Relaxed structures from a DFT study of the gas-phase protolysis Nb(CH3)3Cl2 + HCl → Nb(CH3)2Cl3 + CH4

They can include metastable forms and fragments. Learned potentials proposed many of the starting structures.

The reactants' complex (3 C, 3 Cl, 10 H and 1 Nb atoms, singlet), relaxed in ωB97X-D3(BJ):
17
pbc="F F F"
Nb -0.235 0.324 -0.106
C 1.831 0.807 -0.006
H 1.918 1.906 -0.074
H 2.348 0.358 -0.869
H 2.301 0.458 0.925
C -1.663 1.699 0.663
H -1.998 2.421 -0.095
H -2.529 1.128 1.04
H -1.206 2.237 1.512
C -0.907 -1.497 -0.97
H -1.896 -1.306 -1.422
H -0.207 -1.796 -1.767
H -0.989 -2.308 -0.233
Cl -0.322 1.304 -2.196
Cl -0.168 -0.652 2.029
Cl 2.244 -2.824 0.351
H 1.478 -2.259 1.219
